Relaxed surfaces of Cd7STe6 (R3m)

Miller indices refer to the conventional cell with roughly a = 4.6 Å, c = 78.2 Å. A slab's termination, or an adsorbate's site, needn't be the most stable one. Unless it was free, the lattice is the bulk crystal's, which may come from another functional.

A (11-20) slab (35 Cd, 5 S and 30 Te atoms), relaxed in r2SCAN:
70
Lattice="7.9147 0 0 2.6382 26.1285 0 0 0 23.5192" pbc="T T F"
Te 5.173 9.866 6.887
Te 7.849 13.677 6.881
Te 2.611 17.503 6.882
Te 5.291 21.296 6.89
Te 7.92 25.165 6.927
Te 2.549 5.941 6.973
S 8.031 2.506 7.635
Cd 4.89 7.225 7.689
Cd 7.57 11.029 7.665
Cd 2.324 14.857 7.66
Cd 5.016 18.647 7.667
Cd 7.661 22.503 7.686
Cd 7.664 0.072 7.824
Cd 2.384 3.43 8.144
Cd 1.373 6.916 9.337
Cd 4.038 10.738 9.31
Cd 6.72 14.509 9.322
Cd 9.392 18.336 9.322
Cd 4.168 22.086 9.348
Te 4.03 13.589 9.448
Te 6.721 17.363 9.446
Te 9.384 21.192 9.439
Cd 6.805 25.995 9.386
Te 6.605 6.009 9.502
Te 1.367 9.767 9.452
Te 4.176 24.93 9.504
S 4.108 2.422 9.696
Cd 6.659 3.168 9.658
S 8.047 2.427 11.76
Cd 2.697 3.122 11.76
Te 2.612 5.991 11.76
Cd 5.264 7.036 11.76
Te 5.261 9.87 11.76
Cd 7.965 10.754 11.76
Te 7.95 13.609 11.76
Cd 2.714 14.569 11.76
Te 2.705 17.423 11.76
Cd 5.404 18.322 11.76
Te 5.411 21.17 11.76
Cd 8.082 22.157 11.76
Te 8.076 25.011 11.76
Cd 2.829 25.985 11.76
S 4.108 2.422 13.823
Cd 6.659 3.168 13.862
Te 6.605 6.009 14.017
Te 4.176 24.93 14.016
Te 1.367 9.767 14.067
Te 4.03 13.589 14.071
Te 6.721 17.363 14.073
Te 9.384 21.192 14.08
Cd 6.805 25.995 14.133
Cd 1.373 6.916 14.183
Cd 4.038 10.738 14.209
Cd 6.72 14.509 14.197
Cd 9.392 18.336 14.197
Cd 4.168 22.086 14.171
Cd 2.384 3.43 15.375
Cd 7.664 0.072 15.695
Cd 4.89 7.225 15.83
Cd 7.661 22.503 15.833
S 8.031 2.506 15.885
Cd 7.57 11.029 15.854
Cd 2.324 14.857 15.859
Cd 5.016 18.647 15.852
Te 2.549 5.941 16.546
Te 5.173 9.866 16.632
Te 7.849 13.677 16.638
Te 2.611 17.503 16.637
Te 5.291 21.296 16.629
Te 7.92 25.165 16.592

A (1 0 -1 28) slab (35 Cd, 5 S and 30 Te atoms), relaxed in r2SCAN with the first 14 atoms held:
70
Lattice="4.5696 0 0 0 45.243 0 0 0 24.0011" pbc="T T F"
Te 2.285 4.804 11.815
Cd 0 6.458 11.761
Cd 0 45.181 11.841
Cd 0 38.661 11.921
Te 2.285 43.527 11.894
S 2.285 11.159 11.967
Cd 0 32.141 12.001
Te 2.285 37.007 11.975
Te 2.285 23.967 12.135
Cd 0 25.621 12.082
Te 2.285 30.487 12.055
Cd 0 12.582 12.24
Te 2.285 17.452 12.208
Cd 0 19.101 12.161
Te 2.285 43.36 7.013
Te 2.285 36.813 7.081
Te 2.285 23.757 7.24
Te 2.285 30.287 7.166
Te 2.285 17.264 7.295
Te 2.285 10.765 7.363
S 2.285 5.261 7.686
Cd 0 44.717 7.776
Cd 0 31.636 7.937
Cd 0 38.161 7.853
Cd 0 25.106 8.012
Cd 0 12.113 8.136
Cd 0 18.6 8.085
Cd 0 6.232 8.268
Cd 2.285 3.349 9.336
Te 0 1.652 9.491
Cd 2.285 35.463 9.549
Cd 2.285 41.985 9.466
Cd 2.285 28.937 9.635
Te 0 40.301 9.613
Cd 2.285 22.423 9.718
Te 0 33.778 9.695
Cd 2.285 15.93 9.776
Te 0 27.248 9.771
S 0 8.185 9.886
Cd 2.285 9.535 9.904
Te 0 14.233 9.927
Te 0 20.732 9.864
Te 0 1.64 14.106
Te 0 8.099 14.085
Cd 2.285 9.784 14.15
S 0 14.246 14.206
Te 0 40.355 14.203
Cd 2.285 3.335 14.275
Te 0 33.823 14.289
Cd 2.285 15.567 14.363
Te 0 27.295 14.371
Cd 2.285 35.503 14.433
Cd 2.285 42.034 14.369
Cd 2.285 28.974 14.51
Te 0 20.611 14.559
Cd 2.285 22.329 14.553
Cd 0 6.029 15.917
Cd 0 12.428 15.923
Cd 0 18.129 15.929
Cd 0 44.803 15.933
Cd 0 38.263 16.021
Cd 0 25.154 16.136
Cd 0 31.728 16.104
S 2.285 17.088 16.386
Te 2.285 4.696 16.731
Te 2.285 11.098 16.667
Te 2.285 36.943 16.846
Te 2.285 43.484 16.77
Te 2.285 23.828 16.943
Te 2.285 30.409 16.928

A (11-23) slab (35 Cd, 5 S and 30 Te atoms), relaxed in r2SCAN with the first 26 atoms held:
70
Lattice="7.9147 0 0 -1.3191 26.2282 0 0 0 25.5138" pbc="T T F"
S 0 2.133 10.776
Cd 2.638 2.729 10.828
Te 2.638 5.557 11.076
Cd 5.276 6.544 11.162
Te 5.276 9.365 11.409
Cd 0 10.36 11.496
Te 0 13.181 11.742
Cd 2.638 14.176 11.829
Te 2.638 16.997 12.076
Cd 5.276 17.993 12.163
Te 5.276 20.814 12.41
Cd 0 21.809 12.497
Te 0 24.629 12.743
Cd 2.638 25.625 12.83
S 3.957 1.934 13.052
Cd 6.596 2.53 13.104
Te 6.596 5.358 13.352
Cd 1.319 6.345 13.438
Te 1.319 9.166 13.685
Cd 3.957 10.161 13.772
Te 3.957 12.982 14.018
Cd 6.596 13.977 14.105
Te 6.596 16.798 14.352
Cd 1.319 17.794 14.439
Te 1.319 20.615 14.686
Cd 3.957 21.61 14.773
Te -0.027 13.431 6.912
Te 2.558 17.551 7.263
Te 5.178 21.268 7.58
Cd 2.121 14.832 7.689
Te -0.129 25.106 7.925
Cd 4.97 18.546 8.169
Cd -0.377 22.388 8.481
Te 6.391 5.89 8.643
S 3.955 2.237 8.769
Te 1.055 9.705 8.932
Cd 2.279 26.008 8.867
Cd 6.765 14.187 9.25
Cd 6.156 3.241 9.359
Te 3.977 13.462 9.436
Cd 0.874 7.01 9.467
Cd 3.46 10.751 9.727
Cd 1.344 18.1 9.718
Te 6.621 17.08 9.839
Te 1.33 20.96 10.144
Cd 4.017 21.871 10.055
Cd -1.267 25.815 10.405
Te 4.036 24.699 10.534
Te 4.021 24.417 14.988
S 0.059 1.704 15.116
Cd 2.611 2.435 15.213
Cd -1.22 25.34 15.211
Te 2.606 5.269 15.698
Cd 5.352 6.057 15.785
Te 5.52 8.941 15.847
Cd 2.248 14.215 15.859
Cd 0.266 10.3 16.089
Cd 4.877 17.978 16.188
Te -0.145 12.984 16.54
Cd -0.417 21.733 16.546
Cd 6.213 2.495 16.735
Te 2.471 16.777 16.844
Cd 2.222 25.422 16.815
S 3.936 1.612 17.207
Te 5.083 20.558 17.175
Cd 3.406 8.921 17.429
Cd 0.741 6.241 17.518
Te -0.15 24.309 17.601
Te 6.358 4.902 18.153
Te 1.021 8.849 18.534

A (11-26) slab (35 Cd, 5 S and 30 Te atoms), relaxed in r2SCAN with the first 26 atoms held:
70
Lattice="7.9147 0 0 2.6382 26.525 0 0 0 25.5345" pbc="T T F"
Te 6.596 16.02 10.76
Cd 9.234 17.004 10.933
Te 2.638 4.314 11.033
Cd 5.276 5.29 11.203
Te 9.234 19.794 11.42
Cd 3.957 20.778 11.593
Te 5.276 8.08 11.691
Cd 7.915 9.063 11.863
Te 3.957 23.566 12.08
Cd 6.596 24.551 12.252
Te 7.915 11.852 12.351
Cd 2.638 12.837 12.523
S 3.957 0.534 12.691
Cd 6.596 1.124 12.794
Te 2.638 15.626 13.011
Cd 5.276 16.611 13.183
Te 6.596 3.92 13.283
Cd 1.319 4.897 13.454
Te 5.276 19.4 13.671
Cd 7.915 20.384 13.843
Te 1.319 7.686 13.942
Cd 3.957 8.669 14.114
Te 7.915 23.173 14.331
Cd 2.638 24.157 14.503
Te 3.957 11.459 14.602
Cd 6.596 12.443 14.774
Te 5.248 8.742 6.908
Te 3.811 24.359 7.251
Te 7.824 12.835 7.625
Cd 7.384 10.085 7.803
Cd 6.047 25.406 8.242
Te 2.449 16.53 8.387
S 4.031 1.247 8.64
Te 6.384 4.736 8.65
Cd 2.296 13.767 8.655
Te 4.985 20.332 8.98
Cd 6.299 2.048 9.303
Cd 4.115 9.285 9.295
Cd 4.828 17.592 9.283
Te 1.329 8.57 9.419
Cd 0.822 5.834 9.494
Cd 2.773 24.792 9.704
Te 7.937 23.948 9.84
Cd 7.399 21.239 9.863
Te 3.981 12.138 10.138
Cd 6.607 13.188 10.108
Cd 2.558 1.498 10.641
S 7.969 0.732 10.686
S 7.907 0.194 14.842
Cd 2.599 0.839 14.817
Te 6.561 15.281 15.339
Te 2.872 3.634 15.442
Cd 9.313 16.045 15.494
Cd 5.585 4.859 15.775
Te 9.459 18.943 15.778
Cd 7.518 8.738 15.865
Cd 4.171 20.265 16.162
Cd 6.094 24.054 16.21
Cd 6.043 0.817 16.426
Te 5.124 7.487 16.466
Cd 2.219 12.368 16.544
Te 3.712 22.909 16.875
S 6.436 26.415 16.855
Cd 0.791 3.385 17.031
Te 7.703 11.209 17.097
Cd 4.72 16.122 17.241
Cd 7.365 18.811 17.377
Te 2.378 14.842 17.847
Te 6.293 3.129 18.031
Te 4.98 18.655 18.471
